Relaxed point defects in Ca2In2O5 (Pnma)

Each is one defect in a periodic cell, named by the atoms that it adds and removes. Nearby atoms may have rearranged, and its site needn't be the most stable one. Unless it was free, the lattice is the bulk crystal's, which may come from another functional.

One O vacancy (Ca32In32O79, charge +2), relaxed in r2SCAN:
143
Lattice="11.6937 0 0 5.8468 0 -11.6139 0 15.0496 0" pbc="T T T"
In 5.846 0.007 -11.61
In 11.698 0.007 -11.612
Ca 9.167 5.821 -11.571
In 11.694 7.51 -11.602
Ca 9.121 1.651 -11.521
Ca 14.978 1.665 -11.532
Ca 14.964 5.811 -11.538
In 11.274 11.332 -11.352
In 17.095 11.274 -11.355
O 11.363 2.111 -10.959
O 5.525 2.136 -10.948
O 11.408 5.427 -10.939
O 5.6 5.501 -10.945
O 9.211 11.3 -10.933
O 15.038 11.283 -10.915
O 9.823 7.934 -10.481
O 9.951 14.592 -10.457
O 15.802 14.61 -10.462
O 15.968 8.096 -10.411
O 12.893 7.977 -9.865
O 7.029 14.592 -9.86
O 12.874 14.577 -9.862
O 8.441 2.127 -9.368
O 14.268 2.106 -9.383
O 14.4 5.433 -9.354
O 8.388 5.46 -9.397
O 6.279 11.245 -9.415
O 12.101 11.287 -9.397
In 8.341 11.298 -8.997
In 14.155 11.331 -8.974
Ca 6.198 1.639 -8.794
Ca 12.03 1.646 -8.805
Ca 12.146 5.808 -8.783
In 8.768 0.005 -8.709
In 14.614 0.007 -8.715
Ca 6.147 5.721 -8.705
In 8.916 7.423 -8.65
In 14.639 7.531 -8.705
Ca 11.382 9.211 -8.601
Ca 5.497 13.391 -8.622
Ca 11.332 13.403 -8.613
In 9.205 3.779 -8.476
Ca 5.361 9.308 -8.521
In 15.039 3.716 -8.435
O 8.996 9.543 -8.155
O 14.867 9.648 -8.055
O 9.088 12.928 -8.055
O 14.953 12.954 -8.068
O 5.398 3.716 -7.974
O 11.257 3.762 -8.032
O 4.657 0.461 -7.553
O 10.505 0.453 -7.553
O 10.616 7.021 -7.576
O 4.744 7.157 -7.637
O 7.574 7.072 -7.073
O 7.58 0.474 -6.963
O 13.428 0.467 -6.963
O 13.481 7.075 -6.939
O 8.34 3.788 -6.533
O 14.165 3.76 -6.506
O 6.172 12.949 -6.469
O 12.023 12.941 -6.47
O 6.138 9.648 -6.425
O 11.97 9.615 -6.433
In 12.107 3.728 -6.077
In 6.298 3.71 -6.03
Ca 8.401 9.226 -5.913
Ca 14.245 9.201 -5.876
Ca 8.412 13.394 -5.896
Ca 14.269 13.407 -5.921
In 5.838 7.538 -5.826
In 11.707 7.507 -5.791
In 5.842 15.047 -5.802
In 11.695 15.042 -5.8
Ca 3.267 1.652 -5.71
Ca 9.129 1.658 -5.728
Ca 3.271 5.826 -5.685
Ca 9.104 5.855 -5.683
In 5.405 11.329 -5.521
In 11.249 11.311 -5.548
O 5.559 5.429 -5.216
O 11.361 5.4 -5.175
O 5.505 2.092 -5.119
O 11.364 2.094 -5.142
O 3.34 11.305 -5.142
O 9.189 11.28 -5.114
O 4.076 7.921 -4.692
O 9.915 7.963 -4.7
O 4.102 14.577 -4.652
O 9.949 14.587 -4.658
O 7.019 7.974 -4.084
O 7.028 14.589 -4.055
O 12.876 14.573 -4.051
O 12.842 7.937 -4.012
O 2.584 2.097 -3.559
O 8.444 2.112 -3.574
O 6.279 11.289 -3.586
O 12.109 11.283 -3.599
O 2.613 5.413 -3.511
O 8.433 5.422 -3.54
In 2.48 11.347 -3.209
In 8.341 11.299 -3.158
Ca 6.208 1.655 -2.972
Ca 12.039 1.66 -2.984
Ca 12.037 5.807 -3.048
Ca 6.177 5.853 -3.024
In 8.771 0.004 -2.911
In 2.926 7.51 -2.92
In 8.754 7.536 -2.919
In 2.923 15.046 -2.904
Ca 5.51 9.201 -2.823
Ca 11.338 9.214 -2.838
Ca 5.502 13.402 -2.805
Ca 11.338 13.396 -2.8
In 3.365 3.724 -2.641
In 9.198 3.753 -2.65
O 3.25 9.641 -2.386
O 9.098 12.947 -2.253
O 5.42 3.779 -2.2
O 11.253 3.772 -2.177
O 9.093 9.628 -2.24
O 3.256 12.945 -2.239
O 10.516 7.039 -1.815
O 4.659 0.469 -1.745
O 10.509 0.461 -1.746
O 4.668 7.089 -1.745
O 7.59 0.476 -1.157
O 1.738 0.453 -1.147
O 7.627 7.104 -1.119
O 1.793 7.148 -1.041
O 2.497 3.759 -0.697
O 8.344 3.771 -0.696
O 6.194 12.959 -0.66
O 0.401 9.592 -0.58
O 6.094 9.611 -0.614
O 12.007 12.928 -0.641
In 6.286 3.75 -0.256
Ca 2.718 9.271 -0.266
In 0.448 3.777 -0.245
In 11.637 7.516 -0.138
Ca 8.391 9.202 -0.075
Ca 2.565 13.404 -0.095
Ca 8.436 13.407 -0.101

One Ca vacancy (Ca31In32O80, charge -2), relaxed in r2SCAN:
143
Lattice="11.6937 0 0 5.8468 0 -11.6139 0 15.0496 0" pbc="T T T"
Ca 9.178 1.672 -11.556
In 11.704 15.024 -11.611
In 5.881 0.053 -11.513
Ca 14.976 1.65 -11.516
Ca 14.999 5.846 -11.514
Ca 9.125 5.863 -11.519
In 11.233 11.29 -11.353
In 17.096 11.332 -11.33
O 17.151 2.107 -11.08
O 11.43 2.1 -11.021
O 5.567 5.445 -10.999
O 11.381 5.421 -10.965
O 9.175 11.284 -10.914
O 15.02 11.275 -10.925
O 9.938 7.985 -10.488
O 15.784 7.96 -10.478
O 9.972 14.603 -10.447
O 15.789 14.574 -10.449
O 7.016 8.019 -9.868
O 12.855 7.979 -9.852
O 7.127 14.32 -9.944
O 12.871 14.565 -9.857
O 8.648 2.087 -9.44
O 14.203 2.105 -9.392
O 8.456 5.444 -9.355
O 14.301 5.399 -9.364
O 6.215 11.297 -9.374
O 12.088 11.293 -9.41
In 8.277 11.346 -8.968
In 14.15 11.309 -8.977
Ca 11.954 1.656 -8.827
Ca 12.049 5.835 -8.793
Ca 6.185 5.893 -8.821
In 14.604 0.035 -8.711
In 8.636 0.082 -8.707
In 8.766 7.547 -8.722
In 14.609 7.51 -8.718
Ca 5.467 9.211 -8.61
Ca 11.323 9.204 -8.62
Ca 11.268 13.431 -8.622
Ca 5.485 13.524 -8.585
In 9.151 3.747 -8.453
In 15.086 3.689 -8.496
O 14.893 9.629 -8.084
O 9.062 9.658 -8.088
O 14.923 12.942 -8.075
O 11.237 3.77 -7.994
O 5.329 4.001 -7.96
O 9.082 12.951 -8.041
O 4.68 7.142 -7.569
O 10.529 7.094 -7.581
O 10.478 0.448 -7.541
O 4.525 0.378 -7.411
O 13.386 0.485 -6.96
O 7.617 7.094 -6.951
O 13.456 7.053 -6.944
O 7.677 0.344 -6.825
O 14.182 3.735 -6.527
O 8.344 3.759 -6.494
O 12.004 9.626 -6.456
O 12.029 12.944 -6.47
O 6.16 9.626 -6.446
O 6.163 12.941 -6.443
In 6.261 3.704 -6.155
In 12.137 3.736 -6.065
Ca 8.422 9.194 -5.922
Ca 14.267 9.174 -5.917
Ca 8.42 13.388 -5.898
Ca 14.299 13.432 -5.933
In 5.858 0.033 -5.813
Ca 3.334 5.808 -5.776
In 5.86 7.515 -5.804
In 11.697 7.516 -5.809
In 11.681 15.045 -5.801
Ca 3.282 1.638 -5.732
Ca 9.13 1.659 -5.711
Ca 9.119 5.846 -5.718
In 5.396 11.293 -5.559
In 11.261 11.303 -5.556
O 5.584 5.405 -5.169
O 11.379 5.412 -5.165
O 5.525 2.116 -5.12
O 11.368 2.105 -5.116
O 3.332 11.286 -5.128
O 9.204 11.262 -5.104
O 4.106 7.98 -4.668
O 9.941 7.973 -4.672
O 4.127 14.564 -4.609
O 9.968 14.555 -4.629
O 12.865 7.989 -4.05
O 12.881 14.587 -4.051
O 7.024 7.972 -4.04
O 7.016 14.605 -4.018
O 2.63 5.422 -3.592
O 6.26 11.273 -3.605
O 12.114 11.283 -3.606
O 2.611 2.103 -3.549
O 8.478 2.1 -3.535
O 8.484 5.417 -3.544
In 2.479 11.296 -3.177
In 8.32 11.277 -3.17
Ca 6.222 1.655 -2.982
Ca 6.221 5.841 -3.019
Ca 12.068 5.857 -3.002
Ca 12.054 1.648 -2.947
In 2.934 7.521 -2.922
In 8.778 7.519 -2.904
In 2.927 15.041 -2.895
In 8.78 15.032 -2.896
Ca 5.491 9.183 -2.814
Ca 11.336 9.2 -2.81
Ca 5.488 13.388 -2.825
Ca 11.341 13.402 -2.788
In 3.377 3.765 -2.666
In 9.258 3.756 -2.648
O 3.236 9.632 -2.266
O 9.075 9.619 -2.257
O 5.434 3.768 -2.207
O 11.309 3.784 -2.216
O 3.245 12.93 -2.249
O 9.082 12.915 -2.25
O 4.685 0.445 -1.755
O 4.69 7.06 -1.776
O 10.541 7.085 -1.778
O 10.528 0.404 -1.748
O 1.768 7.089 -1.156
O 7.605 0.432 -1.143
O 1.757 0.472 -1.144
O 7.615 7.063 -1.133
O 2.524 3.788 -0.717
O 8.37 3.771 -0.712
O 6.172 12.922 -0.665
O 12.002 12.953 -0.665
O 6.156 9.629 -0.649
O 11.988 9.653 -0.642
In 6.318 3.777 -0.266
In 0.469 3.738 -0.221
Ca 2.556 9.207 -0.095
Ca 8.415 9.189 -0.092
Ca 2.569 13.401 -0.075
Ca 8.43 13.387 -0.093
In 5.85 7.52 -0.005
In 11.699 7.542 -0.014

One Ca vacancy (Ca31In32O80, charge -1, atomic moments summing to 0.9 μB), relaxed in r2SCAN:
143
Lattice="11.6937 0 0 5.8468 0 -11.6139 0 15.0496 0" pbc="T T T"
Ca 9.174 1.687 -11.557
In 5.88 0.056 -11.516
Ca 14.976 1.671 -11.517
Ca 9.121 5.869 -11.517
Ca 14.994 5.852 -11.51
In 11.237 11.28 -11.354
In 17.098 11.32 -11.332
O 17.159 2.102 -11.088
O 11.438 2.091 -11.045
O 5.559 5.445 -10.998
O 11.374 5.418 -10.961
O 9.179 11.286 -10.914
O 15.024 11.28 -10.925
O 9.941 7.983 -10.485
O 15.787 7.962 -10.475
O 9.979 14.598 -10.436
O 15.788 14.574 -10.439
O 7.02 8.024 -9.871
O 12.859 7.978 -9.855
O 7.129 14.335 -9.947
O 12.864 14.567 -9.862
O 8.714 2.072 -9.419
O 14.193 2.092 -9.387
O 8.442 5.444 -9.358
O 14.297 5.392 -9.362
O 6.219 11.308 -9.372
O 12.094 11.295 -9.41
In 8.285 11.334 -8.97
In 14.157 11.302 -8.978
Ca 11.929 1.683 -8.849
Ca 12.047 5.842 -8.795
Ca 6.177 5.896 -8.821
In 14.591 0.027 -8.726
In 8.642 0.073 -8.71
In 8.765 7.547 -8.721
In 14.609 7.509 -8.718
Ca 5.472 9.206 -8.612
Ca 11.329 9.195 -8.62
Ca 11.27 13.404 -8.621
Ca 5.488 13.492 -8.599
In 15.081 3.687 -8.494
In 9.147 3.765 -8.447
O 14.902 9.633 -8.081
O 9.073 9.66 -8.084
O 14.919 12.956 -8.082
O 11.235 3.772 -7.992
O 5.33 3.989 -7.968
O 9.069 12.962 -8.049
O 4.675 7.142 -7.566
O 10.525 7.092 -7.578
O 10.489 0.435 -7.527
O 4.504 0.412 -7.408
O 13.408 0.458 -6.96
O 7.611 7.095 -6.956
O 13.452 7.052 -6.946
O 7.668 0.349 -6.834
O 14.178 3.732 -6.525
O 8.341 3.759 -6.489
O 6.169 9.633 -6.452
O 12.01 9.627 -6.458
O 12.023 12.948 -6.461
O 6.144 12.958 -6.44
In 6.257 3.711 -6.158
In 12.133 3.749 -6.066
Ca 8.426 9.188 -5.922
Ca 14.27 9.167 -5.917
Ca 8.417 13.372 -5.898
Ca 14.3 13.406 -5.924
In 5.854 0.031 -5.803
Ca 3.331 5.814 -5.776
In 5.86 7.517 -5.806
In 11.696 7.516 -5.808
In 11.683 15.036 -5.793
Ca 3.277 1.668 -5.706
Ca 9.132 1.678 -5.704
Ca 9.112 5.857 -5.715
In 5.397 11.288 -5.561
In 11.262 11.291 -5.552
O 5.576 5.403 -5.171
O 11.369 5.411 -5.157
O 5.531 2.106 -5.128
O 11.389 2.09 -5.131
O 3.335 11.286 -5.128
O 9.204 11.267 -5.109
O 4.112 7.984 -4.665
O 9.943 7.977 -4.668
O 4.126 14.576 -4.61
O 9.965 14.567 -4.633
O 12.87 7.99 -4.054
O 12.883 14.593 -4.06
O 7.028 7.975 -4.044
O 7.017 14.611 -4.025
O 2.623 5.422 -3.598
O 6.265 11.278 -3.61
O 12.117 11.288 -3.604
O 2.619 2.099 -3.53
O 8.485 2.095 -3.529
O 8.475 5.418 -3.547
In 2.482 11.281 -3.176
In 8.324 11.266 -3.173
Ca 6.222 1.673 -2.978
Ca 6.216 5.849 -3.023
Ca 12.066 5.862 -2.999
Ca 12.055 1.665 -2.944
In 2.934 7.52 -2.922
In 8.777 7.52 -2.903
In 2.929 15.041 -2.892
In 8.781 15.035 -2.895
Ca 5.493 9.179 -2.818
Ca 11.339 9.192 -2.811
Ca 5.486 13.373 -2.822
Ca 11.345 13.389 -2.781
In 3.372 3.78 -2.657
In 9.252 3.767 -2.647
O 3.244 9.63 -2.259
O 9.083 9.62 -2.251
O 3.234 12.935 -2.26
O 9.078 12.922 -2.265
O 5.431 3.769 -2.21
O 11.304 3.783 -2.217
O 4.687 0.435 -1.754
O 4.686 7.057 -1.772
O 10.538 7.084 -1.774
O 10.529 0.398 -1.747
O 1.763 7.086 -1.16
O 7.609 0.424 -1.145
O 1.757 0.463 -1.145
O 7.61 7.06 -1.136
O 2.52 3.786 -0.71
O 8.368 3.77 -0.71
O 6.161 9.628 -0.654
O 6.167 12.925 -0.66
O 11.997 9.655 -0.647
O 11.992 12.962 -0.65
In 6.315 3.788 -0.271
In 0.463 3.747 -0.225
Ca 2.56 9.199 -0.094
Ca 8.415 9.182 -0.089
Ca 2.568 13.388 -0.08
Ca 8.434 13.373 -0.107
In 0.007 7.543 -0.012
In 5.85 7.518 -0.005
In 5.857 15.022 -0.005

One In vacancy (Ca32In31O80, charge -3), relaxed in r2SCAN:
143
Lattice="11.6937 0 0 5.8468 0 -11.6139 0 15.0496 0" pbc="T T T"
In 5.872 7.531 -11.586
In 5.874 15.043 -11.585
Ca 9.123 1.654 -11.535
Ca 15.03 1.652 -11.536
Ca 9.123 5.871 -11.534
Ca 15.028 5.874 -11.536
In 11.226 11.288 -11.358
In 17.079 11.287 -11.348
O 11.364 2.092 -10.991
O 11.365 5.432 -10.992
O 5.589 2.069 -10.921
O 5.588 5.454 -10.924
O 9.181 11.287 -10.878
O 15.019 11.287 -10.916
O 9.953 7.964 -10.469
O 15.795 8.007 -10.483
O 9.954 14.609 -10.47
O 15.797 14.566 -10.483
O 12.857 8.042 -9.866
O 7.07 8.086 -9.892
O 7.073 14.481 -9.893
O 12.859 14.532 -9.866
O 14.247 2.048 -9.437
O 8.432 2.126 -9.369
O 8.431 5.398 -9.369
O 14.246 5.477 -9.436
O 6.239 11.286 -9.4
O 12.087 11.287 -9.408
In 14.147 11.288 -8.974
In 8.288 11.288 -8.938
Ca 12.064 1.603 -8.846
Ca 12.063 5.922 -8.847
In 8.74 0.021 -8.709
In 8.74 7.503 -8.708
In 14.611 7.544 -8.726
In 14.612 15.03 -8.726
Ca 6.161 1.829 -8.595
Ca 6.16 5.7 -8.598
Ca 5.498 9.164 -8.602
Ca 11.297 9.191 -8.615
Ca 5.498 13.41 -8.603
Ca 11.298 13.384 -8.615
In 9.366 3.762 -8.549
In 14.877 3.762 -8.504
O 11.474 3.762 -8.319
O 5.178 3.764 -8.195
O 14.925 9.647 -8.072
O 14.926 12.928 -8.071
O 9.068 9.631 -8.05
O 9.07 12.943 -8.048
O 4.667 0.387 -7.604
O 10.522 0.443 -7.584
O 4.665 7.138 -7.602
O 10.522 7.082 -7.583
O 7.584 0.43 -6.953
O 7.583 7.094 -6.953
O 13.457 0.43 -6.95
O 13.457 7.095 -6.949
O 13.937 3.761 -6.582
O 9.325 3.763 -6.495
O 6.154 9.647 -6.457
O 11.984 9.634 -6.464
O 6.155 12.929 -6.458
O 11.984 12.941 -6.463
In 11.767 3.763 -6.206
Ca 8.38 9.166 -5.88
Ca 14.239 9.179 -5.919
Ca 8.381 13.409 -5.879
Ca 14.239 13.396 -5.918
In 5.788 0.001 -5.768
In 11.682 0.016 -5.805
Ca 3.283 1.828 -5.765
Ca 3.281 5.695 -5.766
In 5.789 7.525 -5.767
In 11.682 7.51 -5.804
Ca 9.047 1.698 -5.686
Ca 9.048 5.828 -5.685
In 5.357 11.288 -5.548
In 11.23 11.288 -5.546
O 5.389 1.919 -5.09
O 11.376 2.064 -5.124
O 11.377 5.462 -5.125
O 5.387 5.608 -5.087
O 3.29 11.287 -5.133
O 9.173 11.287 -5.11
O 9.969 8.035 -4.633
O 4.128 8.264 -4.588
O 4.127 14.314 -4.589
O 9.97 14.542 -4.633
O 12.878 7.991 -4.051
O 7.079 8.051 -4.052
O 7.078 14.527 -4.052
O 12.878 14.585 -4.052
O 6.258 11.288 -3.605
O 12.107 11.287 -3.604
O 2.621 2.09 -3.539
O 8.491 2.09 -3.492
O 2.62 5.435 -3.539
O 8.491 5.436 -3.492
In 2.486 11.287 -3.168
In 8.317 11.288 -3.165
Ca 6.192 1.733 -3.094
Ca 6.192 5.791 -3.092
Ca 12.081 1.67 -2.991
Ca 12.08 5.855 -2.992
In 8.779 7.543 -2.886
In 2.952 7.553 -2.929
In 2.952 15.022 -2.929
In 8.779 15.033 -2.886
Ca 5.491 9.196 -2.83
Ca 11.346 9.182 -2.811
Ca 5.491 13.38 -2.832
Ca 11.346 13.393 -2.812
In 3.392 3.763 -2.665
In 9.239 3.763 -2.62
O 5.428 3.762 -2.165
O 3.232 9.661 -2.197
O 9.104 9.656 -2.231
O 3.233 12.914 -2.198
O 9.104 12.919 -2.232
O 11.288 3.762 -2.143
O 4.703 0.458 -1.788
O 4.703 7.067 -1.788
O 10.547 0.454 -1.747
O 10.547 7.072 -1.748
O 1.772 0.43 -1.152
O 1.771 7.094 -1.151
O 7.649 0.409 -1.098
O 7.648 7.117 -1.098
O 2.511 3.763 -0.703
O 8.373 3.763 -0.67
O 6.154 9.644 -0.654
O 12.001 9.642 -0.652
O 6.155 12.93 -0.655
O 12 12.932 -0.654
In 0.463 3.76 -0.179
In 6.311 3.762 -0.234
Ca 2.556 9.197 -0.065
Ca 8.406 9.196 -0.087
Ca 2.556 13.376 -0.066
Ca 8.407 13.379 -0.088
In 5.852 7.531 -0.027
In 5.853 15.043 -0.027

One In vacancy (Ca32In31O80, charge -2, atomic moments summing to 0.8 μB), relaxed in r2SCAN:
143
Lattice="11.6937 0 0 5.8468 0 -11.6139 0 15.0496 0" pbc="T T T"
In 5.869 7.529 -11.59
In 5.868 15.045 -11.589
Ca 9.119 1.656 -11.524
Ca 15.017 1.653 -11.54
Ca 9.12 5.869 -11.524
Ca 15.017 5.871 -11.54
In 11.234 11.287 -11.361
In 17.084 11.288 -11.348
O 11.363 2.083 -10.986
O 11.364 5.442 -10.985
O 5.575 2.078 -10.939
O 5.576 5.447 -10.939
O 9.185 11.287 -10.89
O 15.021 11.286 -10.921
O 9.949 7.971 -10.461
O 15.796 8.009 -10.482
O 9.949 14.602 -10.461
O 15.796 14.563 -10.483
O 12.863 8.043 -9.869
O 7.067 8.071 -9.889
O 7.067 14.502 -9.889
O 12.864 14.53 -9.869
O 8.433 2.13 -9.364
O 14.257 2.051 -9.429
O 8.433 5.396 -9.363
O 14.258 5.474 -9.429
O 6.244 11.286 -9.398
O 12.094 11.286 -9.412
In 14.156 11.287 -8.974
In 8.297 11.287 -8.947
Ca 12.068 1.602 -8.842
Ca 12.069 5.923 -8.84
In 8.739 0.025 -8.705
In 8.74 7.498 -8.705
In 14.619 7.544 -8.728
In 14.62 15.029 -8.729
Ca 6.162 1.824 -8.649
Ca 6.162 5.7 -8.65
Ca 5.501 9.164 -8.612
Ca 11.302 9.193 -8.615
Ca 5.499 13.41 -8.612
Ca 11.301 13.38 -8.616
In 9.371 3.763 -8.543
In 14.9 3.762 -8.497
O 11.479 3.763 -8.327
O 5.201 3.763 -8.156
O 14.936 9.645 -8.067
O 14.935 12.928 -8.066
O 9.065 9.627 -8.049
O 9.064 12.946 -8.049
O 4.675 0.411 -7.597
O 10.515 0.447 -7.573
O 4.676 7.115 -7.596
O 10.515 7.077 -7.572
O 13.451 0.41 -6.962
O 13.455 7.112 -6.957
O 7.581 0.464 -6.941
O 7.579 7.062 -6.94
O 13.934 3.766 -6.583
O 9.363 3.764 -6.485
O 6.155 9.631 -6.455
O 11.996 9.638 -6.464
O 6.154 12.945 -6.453
O 11.996 12.935 -6.465
In 11.759 3.763 -6.211
Ca 8.39 9.169 -5.886
Ca 14.25 9.179 -5.914
Ca 8.389 13.406 -5.886
Ca 14.249 13.396 -5.914
In 5.807 0.018 -5.797
Ca 3.185 1.806 -5.758
Ca 3.198 5.719 -5.756
In 5.804 7.511 -5.794
In 11.688 7.526 -5.804
In 11.686 15.047 -5.804
Ca 9.095 1.688 -5.692
Ca 9.095 5.838 -5.69
In 5.382 11.288 -5.556
In 11.234 11.287 -5.545
O 11.413 2.052 -5.133
O 11.414 5.473 -5.131
O 3.323 11.288 -5.12
O 9.174 11.287 -5.117
O 5.335 1.961 -5.03
O 5.339 5.572 -5.032
O 9.963 8.03 -4.641
O 4.124 8.132 -4.614
O 4.123 14.457 -4.616
O 9.961 14.545 -4.641
O 7.052 8.004 -4.058
O 12.886 8.001 -4.055
O 7.05 14.573 -4.057
O 12.885 14.573 -4.055
O 6.262 11.287 -3.61
O 12.107 11.286 -3.602
O 2.609 2.102 -3.528
O 8.488 2.091 -3.507
O 2.614 5.425 -3.529
O 8.485 5.434 -3.507
In 2.48 11.287 -3.167
In 8.32 11.286 -3.169
Ca 6.225 1.705 -2.993
Ca 12.068 1.679 -2.988
Ca 6.219 5.82 -3.003
Ca 12.071 5.845 -2.988
In 2.94 7.532 -2.916
In 8.781 7.541 -2.897
In 2.937 15.046 -2.914
In 8.781 15.033 -2.896
Ca 5.487 9.186 -2.835
Ca 11.35 9.183 -2.807
Ca 5.487 13.389 -2.836
Ca 11.35 13.391 -2.808
In 3.402 3.762 -2.654
In 9.226 3.763 -2.626
O 5.438 3.765 -2.152
O 11.276 3.763 -2.155
O 3.237 9.646 -2.228
O 9.097 9.647 -2.243
O 3.236 12.93 -2.231
O 9.096 12.926 -2.244
O 4.692 0.448 -1.774
O 4.694 7.076 -1.776
O 10.539 7.074 -1.751
O 10.538 0.45 -1.75
O 1.763 0.44 -1.148
O 7.621 0.43 -1.124
O 1.765 7.085 -1.15
O 7.622 7.096 -1.124
O 2.514 3.763 -0.698
O 8.36 3.763 -0.676
O 6.156 9.643 -0.666
O 12.007 9.642 -0.652
O 6.156 12.93 -0.667
O 12.007 12.932 -0.654
In 0.462 3.762 -0.202
In 6.305 3.763 -0.206
Ca 2.562 9.194 -0.073
Ca 8.409 9.194 -0.095
Ca 2.561 13.38 -0.074
Ca 8.409 13.379 -0.095
In 5.847 7.541 -0.015
In 5.847 15.033 -0.014

One interstitial O atom (Ca32In32O81, charge -2), loosely relaxed in r2SCAN:
145
Lattice="11.6937 0 0 5.8468 0 -11.6139 0 15.0496 0" pbc="T T T"
In 11.715 7.552 -11.609
Ca 9.134 1.64 -11.528
Ca 14.959 1.675 -11.506
Ca 14.952 5.844 -11.508
Ca 9.131 5.877 -11.533
In 5.761 11.281 -11.295
In 11.637 11.292 -11.321
O 7.912 11.27 -11.139
O 11.379 2.093 -10.971
O 17.21 2.129 -10.97
O 11.373 5.43 -10.969
O 17.204 5.386 -10.969
O 15.316 11.288 -11.026
O 15.757 7.904 -10.464
O 9.929 7.981 -10.501
O 9.934 14.602 -10.503
O 15.771 14.661 -10.464
O 7.012 7.92 -9.894
O 10.256 11.322 -9.862
O 7.019 14.645 -9.896
O 12.817 7.996 -9.809
O 12.829 14.571 -9.819
O 12.747 11.278 -9.513
O 8.457 2.11 -9.377
O 14.27 2.105 -9.352
O 8.451 5.411 -9.383
O 14.263 5.412 -9.353
O 6.017 11.284 -9.129
In 8.277 11.282 -9.071
In 14.711 11.283 -9.006
Ca 12.023 1.604 -8.809
Ca 6.211 1.683 -8.815
Ca 6.208 5.841 -8.815
Ca 12.02 5.917 -8.806
Ca 11.288 9.484 -8.764
Ca 11.284 13.111 -8.758
In 8.776 7.532 -8.72
In 14.604 7.534 -8.698
In 8.774 15.036 -8.719
In 14.613 15.033 -8.7
In 9.229 3.764 -8.475
In 15.042 3.761 -8.453
Ca 5.596 9.107 -8.525
Ca 5.604 13.459 -8.524
O 11.285 3.756 -8.05
O 5.41 3.761 -8.008
O 8.927 9.589 -8.038
O 15.08 9.565 -7.972
O 8.901 12.98 -8.033
O 15.086 13.001 -7.974
O 10.445 0.54 -7.536
O 4.647 0.555 -7.543
O 10.423 6.934 -7.521
O 4.641 6.964 -7.542
O 13.419 0.442 -6.953
O 7.527 0.479 -6.976
O 7.524 7.05 -6.976
O 13.413 7.068 -6.95
O 8.324 3.76 -6.536
O 14.173 3.759 -6.508
O 11.92 9.625 -6.508
O 11.929 12.935 -6.506
O 6.122 9.59 -6.348
O 6.12 12.982 -6.343
In 6.273 3.759 -6.06
In 12.107 3.76 -6.095
In 11.64 7.525 -5.856
Ca 8.362 9.187 -5.891
Ca 14.193 9.187 -5.9
Ca 8.361 13.382 -5.886
Ca 14.2 13.379 -5.9
In 11.647 15.033 -5.852
In 5.804 0.047 -5.782
Ca 9.105 1.662 -5.753
In 5.801 7.477 -5.783
Ca 3.246 1.667 -5.731
Ca 3.246 5.851 -5.731
Ca 9.095 5.856 -5.749
In 5.333 11.283 -5.564
In 11.201 11.283 -5.568
O 11.363 2.104 -5.176
O 11.354 5.406 -5.166
O 5.488 2.135 -5.114
O 5.489 5.386 -5.118
O 3.28 11.283 -5.1
O 9.152 11.283 -5.105
O 4.037 7.963 -4.675
O 9.9 7.958 -4.676
O 4.042 14.604 -4.672
O 9.903 14.613 -4.678
O 12.82 7.977 -4.075
O 12.828 14.583 -4.074
O 6.964 7.923 -4.026
O 6.973 14.648 -4.029
O 2.584 2.111 -3.573
O 8.427 2.131 -3.589
O 2.585 5.405 -3.569
O 8.415 5.389 -3.584
O 6.206 11.285 -3.602
O 12.075 11.281 -3.626
In 8.259 11.285 -3.166
In 2.43 11.286 -3.136
Ca 6.188 1.68 -2.963
Ca 12.025 1.659 -3.024
Ca 6.178 5.845 -2.963
Ca 12.023 5.857 -3.023
In 2.889 0.007 -2.91
In 8.736 0.035 -2.914
In 2.885 7.51 -2.917
In 8.729 7.484 -2.913
Ca 11.266 9.182 -2.854
Ca 5.451 9.179 -2.831
Ca 5.456 13.395 -2.838
Ca 11.272 13.385 -2.849
In 3.348 3.756 -2.653
In 9.207 3.763 -2.652
O 3.204 9.614 -2.278
O 9.022 9.601 -2.325
O 3.213 12.952 -2.271
O 9.029 12.966 -2.325
O 5.397 3.761 -2.177
O 11.269 3.757 -2.226
O 4.659 0.435 -1.761
O 10.469 0.51 -1.774
O 10.458 6.992 -1.771
O 4.65 7.09 -1.755
O 1.715 0.537 -1.19
O 7.584 0.519 -1.151
O 1.711 6.992 -1.187
O 7.575 7.005 -1.149
O 2.513 3.761 -0.699
O 8.337 3.759 -0.706
O 11.865 9.502 -0.726
O 6.282 9.611 -0.727
O 6.288 12.966 -0.736
O 11.889 13.059 -0.724
In 0.456 3.759 -0.284
In 6.285 3.762 -0.235
Ca 2.499 9.164 -0.124
Ca 8.553 9.234 -0.113
Ca 8.553 13.344 -0.113
Ca 2.52 13.381 -0.109
In 11.674 0.032 -0.029
In 11.661 7.482 -0.026
In 5.873 15.024 -0.001
